Relaxed structures from a DFT study of these cases:
- a 2-atom Au cluster on α-cristobalite SiO2(101) with 4.9 single silanols per nm²
- a single Au adatom on α-cristobalite SiO2(101) with 4.9 single silanols per nm²
- a 3-atom Au cluster on α-cristobalite SiO2(101) with 4.9 single silanols per nm²
- a 4-atom Au cluster on α-cristobalite SiO2(101) with 4.9 single silanols per nm²
- a 5-atom Au cluster on α-cristobalite SiO2(101) with 4.9 single silanols per nm²
- a 6-atom Au cluster on α-cristobalite SiO2(101) with 4.9 single silanols per nm²

They can include metastable forms and reference structures, such as a clean host or a free molecule. Learned potentials proposed many of the starting structures, and made any amorphous part.

A slab (Au6H16O64Si32), relaxed in PBEsol with the first 40 atoms held:
118
Lattice="12.8567 0 0 -2.0524 12.6918 0 0 0 26.8" pbc="T T F"
H 7.08 2.814 2
H 3.353 5.987 2
H -0.375 9.16 2
H 8.755 12.333 2
H 1.73 0.184 2.474
H 10.859 3.357 2.474
H 7.132 6.53 2.474
H 3.405 9.703 2.474
O 5.86 1.102 3.332
O 2.133 4.275 3.332
O 11.262 7.448 3.332
O 7.535 10.621 3.332
Si 6.589 2.542 3.355
Si 2.862 5.715 3.355
Si -0.866 8.888 3.355
Si 8.264 12.061 3.355
Si 2.254 0.294 3.843
O 9.267 0.518 3.774
Si 11.383 3.467 3.843
O 5.539 3.691 3.774
Si 7.656 6.64 3.843
O 1.812 6.864 3.774
Si 3.929 9.813 3.843
O 10.941 10.037 3.774
O 0 2.816 3.898
O 9.129 5.989 3.898
O 5.402 9.162 3.898
O 1.675 12.335 3.898
Si 5.232 0.017 4.345
O 2.383 1.84 4.29
Si 1.505 3.19 4.345
O 11.512 5.013 4.29
Si 10.634 6.363 4.345
O 7.785 8.186 4.29
Si 6.907 9.536 4.345
O 4.058 11.359 4.29
O 7.806 2.578 4.414
O 4.078 5.75 4.414
O 0.351 8.923 4.414
O 9.48 12.096 4.414
Si 9.107 1.717 4.873
O 10.414 2.674 4.88
Si 5.38 4.894 4.879
O 6.688 5.849 4.88
Si 1.649 8.068 4.861
O 2.965 9.014 4.882
Si 10.779 11.237 4.853
O -0.769 12.191 4.881
O 5.301 0.639 5.841
O 1.497 3.815 5.845
O 10.653 7.011 5.825
O 6.992 10.097 5.867
O 10.538 10.636 6.336
O 8.915 1.165 6.39
O 5.191 4.4 6.422
O 1.4 7.54 6.372
O 9.221 5.277 7.223
O 1.747 11.655 7.196
Si 4.624 0.362 7.283
O 0.07 2.152 7.318
Si 0.861 3.569 7.317
Si 9.99 6.708 7.263
O 5.474 8.489 7.342
Si 6.335 9.87 7.322
O 3.623 1.59 7.608
O 8.937 7.895 7.621
O 5.355 11.125 7.588
O -0.156 4.777 7.686
Si 9.391 1.34 7.942
Si 1.891 7.73 7.908
Si 11.075 10.847 7.853
Si 5.636 4.558 7.987
O -0.319 10.177 8.015
O 3.353 7.049 8.062
O 10.862 0.708 8.171
O 7.128 3.98 8.222
O -1.639 12.406 8.237
O 5.762 0.312 8.446
Si 12.415 1.082 8.44
O 9.486 2.902 8.368
O 2.056 3.579 8.415
Si 8.693 4.31 8.431
O 11.143 6.762 8.39
O 2.063 9.283 8.36
Si 1.19 10.658 8.358
O 5.697 6.106 8.502
Si 4.854 7.484 8.454
O 7.44 9.81 8.522
Si 3.356 2.681 8.785
Si -0.391 5.921 8.818
Si 8.831 9.012 8.793
O 10.04 10.077 8.839
Si 5.065 12.179 8.789
O 8.345 0.542 8.899
O 4.62 3.695 8.912
O 0.862 6.948 8.879
O 1.334 11.522 9.736
O -0.247 1.651 9.947
O 8.955 5.079 9.859
O 4.914 8.225 9.942
H 5.018 9.208 9.974
O 4.905 11.258 10.137
H 3.219 0.94 10.175
H 0.67 1.835 10.229
O 3.007 1.899 10.177
H 9.871 5.013 10.206
H 8.613 7.297 10.248
O -0.721 5.231 10.255
O 8.856 8.25 10.27
H 1.425 11.025 10.603
H 4.145 11.378 10.743
H -0.245 5.637 11.026
Au 3.132 7.855 11.406
Au 10.918 8.383 11.441
Au 0.57 7.859 12.041
Au 1.906 5.646 12.165
Au -0.322 10.259 12.307
Au 2.332 10.182 12.42

A slab (Au6H16O64Si32), relaxed in rev-vdW-DF2 with the first 40 atoms held:
118
Lattice="12.8567 0 0 -2.0524 12.6918 0 0 0 26.8" pbc="T T F"
H 7.08 2.814 2
H 3.353 5.987 2
H -0.375 9.16 2
H 8.755 12.333 2
H 1.73 0.184 2.474
H 10.859 3.357 2.474
H 7.132 6.53 2.474
H 3.405 9.703 2.474
O 5.86 1.102 3.332
O 2.133 4.275 3.332
O 11.262 7.448 3.332
O 7.535 10.621 3.332
Si 6.589 2.542 3.355
Si 2.862 5.715 3.355
Si -0.866 8.888 3.355
Si 8.264 12.061 3.355
Si 2.254 0.294 3.843
O 9.267 0.518 3.774
Si 11.383 3.467 3.843
O 5.539 3.691 3.774
Si 7.656 6.64 3.843
O 1.812 6.864 3.774
Si 3.929 9.813 3.843
O 10.941 10.037 3.774
O 0 2.816 3.898
O 9.129 5.989 3.898
O 5.402 9.162 3.898
O 1.675 12.335 3.898
Si 5.232 0.017 4.345
O 2.383 1.84 4.29
Si 1.505 3.19 4.345
O 11.512 5.013 4.29
Si 10.634 6.363 4.345
O 7.785 8.186 4.29
Si 6.907 9.536 4.345
O 4.058 11.359 4.29
O 7.806 2.578 4.414
O 4.078 5.75 4.414
O 0.351 8.923 4.414
O 9.48 12.096 4.414
Si 9.105 1.714 4.874
O 10.416 2.673 4.891
Si 5.378 4.89 4.88
O 6.689 5.849 4.892
Si 1.649 8.064 4.869
O 2.965 9.017 4.891
Si 10.778 11.235 4.862
O -0.766 12.191 4.891
O 5.28 0.649 5.845
O 1.511 3.823 5.844
O 10.642 7.018 5.828
O 6.982 10.129 5.859
O 10.541 10.628 6.348
O 8.893 1.128 6.376
O 5.174 4.357 6.406
O 1.417 7.507 6.377
O 9.226 5.279 7.241
O 1.766 11.639 7.227
Si 4.614 0.37 7.296
O 0.103 2.126 7.307
Si 0.861 3.565 7.31
Si 9.983 6.721 7.275
O 5.478 8.485 7.308
Si 6.311 9.889 7.308
O 3.588 1.58 7.643
O 8.922 7.902 7.644
O 5.304 11.123 7.598
O -0.19 4.758 7.654
Si 9.415 1.303 7.915
Si 1.922 7.679 7.915
Si 11.093 10.824 7.866
Si 5.665 4.515 7.958
O -0.302 10.135 8.021
O 10.885 0.641 8.095
O 3.392 7.004 8.079
O 7.147 3.889 8.155
O 9.549 2.872 8.317
O -1.596 12.385 8.258
Si 12.424 1.05 8.419
O 2.046 3.602 8.425
Si 8.705 4.255 8.41
O 5.776 6.077 8.434
O 11.151 6.778 8.396
Si 4.91 7.446 8.425
O 2.093 9.238 8.366
Si 1.213 10.611 8.369
O 5.762 0.352 8.456
O 7.423 9.848 8.507
Si 3.348 2.702 8.804
Si -0.397 5.896 8.803
Si 8.804 9.036 8.806
Si 5.059 12.199 8.799
O 8.371 0.528 8.895
O 4.631 3.7 8.911
O 0.884 6.893 8.881
O 10.045 10.069 8.857
O 1.362 11.447 9.769
O 12.528 1.639 9.931
O 8.905 4.97 9.874
O 5.041 8.154 9.927
H 5.135 9.132 9.977
O 3.004 1.966 10.227
H 9.807 4.909 10.25
O -0.727 5.153 10.221
O 4.906 11.317 10.173
H 3.238 1.019 10.285
H 0.552 1.889 10.263
O 8.789 8.319 10.302
H 8.374 7.436 10.356
H 1.401 10.942 10.624
H 4.115 11.414 10.738
H -0.35 5.582 11.023
Au 3.225 7.81 11.507
Au 10.953 8.242 11.496
Au 2.035 5.486 12.039
Au 0.636 7.72 12.094
Au -0.294 10.145 12.414
Au 2.388 10.132 12.566

A slab (Au6H16O64Si32), relaxed in PBEsol with the first 40 atoms held:
118
Lattice="12.8567 0 0 -2.0524 12.6918 0 0 0 26.8" pbc="T T F"
H 7.08 2.814 2
H 3.353 5.987 2
H -0.375 9.16 2
H 8.755 12.333 2
H 1.73 0.184 2.474
H 10.859 3.357 2.474
H 7.132 6.53 2.474
H 3.405 9.703 2.474
O 5.86 1.102 3.332
O 2.133 4.275 3.332
O 11.262 7.448 3.332
O 7.535 10.621 3.332
Si 6.589 2.542 3.355
Si 2.862 5.715 3.355
Si -0.866 8.888 3.355
Si 8.264 12.061 3.355
Si 2.254 0.294 3.843
O 9.267 0.518 3.774
Si 11.383 3.467 3.843
O 5.539 3.691 3.774
Si 7.656 6.64 3.843
O 1.812 6.864 3.774
Si 3.929 9.813 3.843
O 10.941 10.037 3.774
O 0 2.816 3.898
O 9.129 5.989 3.898
O 5.402 9.162 3.898
O 1.675 12.335 3.898
Si 5.232 0.017 4.345
O 2.383 1.84 4.29
Si 1.505 3.19 4.345
O 11.512 5.013 4.29
Si 10.634 6.363 4.345
O 7.785 8.186 4.29
Si 6.907 9.536 4.345
O 4.058 11.359 4.29
O 7.806 2.578 4.414
O 4.078 5.75 4.414
O 0.351 8.923 4.414
O 9.48 12.096 4.414
Si 9.106 1.718 4.855
O 10.413 2.673 4.881
Si 5.382 4.893 4.868
O 6.687 5.851 4.879
Si 1.652 8.063 4.869
O 2.958 9.023 4.881
Si 10.781 11.24 4.859
O -0.765 12.191 4.88
O 1.557 3.796 5.845
O 10.604 7.001 5.845
O 6.964 10.185 5.821
O 5.272 0.592 5.876
O 8.875 1.119 6.34
O 5.201 4.347 6.384
O 1.454 7.505 6.383
O 10.571 10.676 6.364
O 5.498 8.459 7.183
Si 6.275 9.882 7.244
Si 4.601 0.358 7.332
O 0.028 2.169 7.26
Si 0.886 3.549 7.297
O 9.246 5.312 7.336
Si 10.009 6.743 7.335
O 1.684 11.669 7.297
O -0.103 4.793 7.603
O 5.217 11.073 7.563
O 3.654 1.609 7.697
O 8.969 7.92 7.762
Si 9.389 1.318 7.867
Si 5.696 4.538 7.927
Si 1.937 7.683 7.93
Si 11.041 10.9 7.901
O 10.844 0.635 8.057
O 3.427 7.094 8.148
O -0.372 10.201 8.15
O 7.158 3.889 8.153
O 9.547 2.871 8.264
O 5.824 6.105 8.344
O 2.035 9.254 8.347
O -1.649 12.464 8.291
Si 12.358 1.125 8.392
O 2.03 3.519 8.446
O 11.22 6.791 8.41
Si 4.976 7.479 8.381
O 7.407 9.929 8.395
Si 1.16 10.608 8.405
O 5.697 0.204 8.544
Si 8.709 4.251 8.455
O 8.306 0.56 8.82
Si -0.352 5.875 8.79
Si 8.741 9.108 8.844
Si 5.077 12.153 8.76
Si 3.398 2.739 8.852
O 4.637 3.782 8.885
O 0.928 6.876 8.907
O 9.989 10.143 8.867
O 12.525 1.921 9.806
O 5.19 8.277 9.807
O 1.306 11.273 9.923
O 8.875 4.831 9.957
H 4.941 10.361 10.133
H 2.047 11.898 10.05
O -0.716 5.114 10.185
H 6.059 8.13 10.232
O 5.093 11.334 10.207
O 3.305 2.082 10.331
H -0.45 4.174 10.252
H 9.784 4.984 10.28
O 8.466 8.489 10.328
H 2.459 1.69 10.634
H 12.528 1.397 10.651
H 8.543 9.169 11.035
Au 7.207 11.557 11.269
Au -0.444 12.007 11.284
Au 9.797 11.582 11.455
Au 0.249 0.803 12.885
Au 10.361 0.5 12.994
Au 11.591 2.331 14.339

A slab (Au6H16O64Si32), relaxed in rev-vdW-DF2 with the first 40 atoms held:
118
Lattice="12.8567 0 0 -2.0524 12.6918 0 0 0 26.8" pbc="T T F"
H 7.08 2.814 2
H 3.353 5.987 2
H -0.375 9.16 2
H 8.755 12.333 2
H 1.73 0.184 2.474
H 10.859 3.357 2.474
H 7.132 6.53 2.474
H 3.405 9.703 2.474
O 5.86 1.102 3.332
O 2.133 4.275 3.332
O 11.262 7.448 3.332
O 7.535 10.621 3.332
Si 6.589 2.542 3.355
Si 2.862 5.715 3.355
Si -0.866 8.888 3.355
Si 8.264 12.061 3.355
Si 2.254 0.294 3.843
O 9.267 0.518 3.774
Si 11.383 3.467 3.843
O 5.539 3.691 3.774
Si 7.656 6.64 3.843
O 1.812 6.864 3.774
Si 3.929 9.813 3.843
O 10.941 10.037 3.774
O 0 2.816 3.898
O 9.129 5.989 3.898
O 5.402 9.162 3.898
O 1.675 12.335 3.898
Si 5.232 0.017 4.345
O 2.383 1.84 4.29
Si 1.505 3.19 4.345
O 11.512 5.013 4.29
Si 10.634 6.363 4.345
O 7.785 8.186 4.29
Si 6.907 9.536 4.345
O 4.058 11.359 4.29
O 7.806 2.578 4.414
O 4.078 5.75 4.414
O 0.351 8.923 4.414
O 9.48 12.096 4.414
Si 9.105 1.716 4.862
O 10.416 2.672 4.891
Si 5.379 4.89 4.872
O 6.689 5.849 4.89
Si 1.65 8.059 4.872
O 2.96 9.021 4.892
Si 10.781 11.236 4.867
O -0.764 12.193 4.89
O 1.55 3.82 5.841
O 10.619 7.006 5.844
O 6.957 10.184 5.83
O 5.264 0.616 5.868
O 8.866 1.111 6.348
O 5.176 4.317 6.378
O 1.432 7.473 6.373
O 10.581 10.652 6.371
O 0.07 2.139 7.238
O 5.516 8.442 7.205
Si 4.591 0.367 7.322
Si 0.883 3.552 7.295
O 9.273 5.288 7.327
Si 10.011 6.737 7.328
Si 6.281 9.877 7.264
O 1.719 11.645 7.289
O -0.142 4.766 7.629
O 5.208 11.059 7.594
O 3.6 1.589 7.69
O 8.948 7.907 7.729
Si 9.407 1.294 7.872
Si 5.711 4.49 7.912
Si 1.957 7.639 7.909
Si 11.071 10.86 7.91
O 10.866 0.598 8.03
O 7.178 3.824 8.084
O 3.444 7.015 8.079
O -0.332 10.168 8.15
O 9.585 2.848 8.28
O 5.86 6.059 8.331
O 2.092 9.214 8.311
O -1.623 12.428 8.304
Si 12.382 1.093 8.365
O 2.035 3.549 8.443
Si 8.716 4.219 8.434
O 11.215 6.801 8.419
Si 4.984 7.421 8.369
O 7.418 9.927 8.42
Si 1.21 10.569 8.396
O 5.709 0.261 8.52
O 8.331 0.538 8.836
Si -0.361 5.875 8.805
Si 8.752 9.08 8.84
Si 5.062 12.168 8.772
Si 3.384 2.731 8.851
O 4.662 3.73 8.886
O 0.943 6.853 8.903
O 10.018 10.098 8.877
O 12.535 1.907 9.776
O 5.133 8.189 9.822
O 8.807 4.812 9.943
O 1.378 11.211 9.923
H 2.135 11.808 10.075
O -0.724 5.146 10.222
H 4.838 10.423 10.197
O 5.011 11.388 10.238
O 3.269 2.074 10.333
H -0.434 4.221 10.334
H 9.69 4.995 10.314
H 5.96 8.005 10.307
O 8.502 8.411 10.309
H 12.425 1.42 10.627
H 2.412 1.721 10.638
H 8.665 9.009 11.067
Au 7.247 11.597 11.334
Au -0.375 11.912 11.412
Au 9.848 11.563 11.621
Au 10.394 0.827 12.781
Au 0.354 0.922 12.878
Au 11.687 2.796 13.916
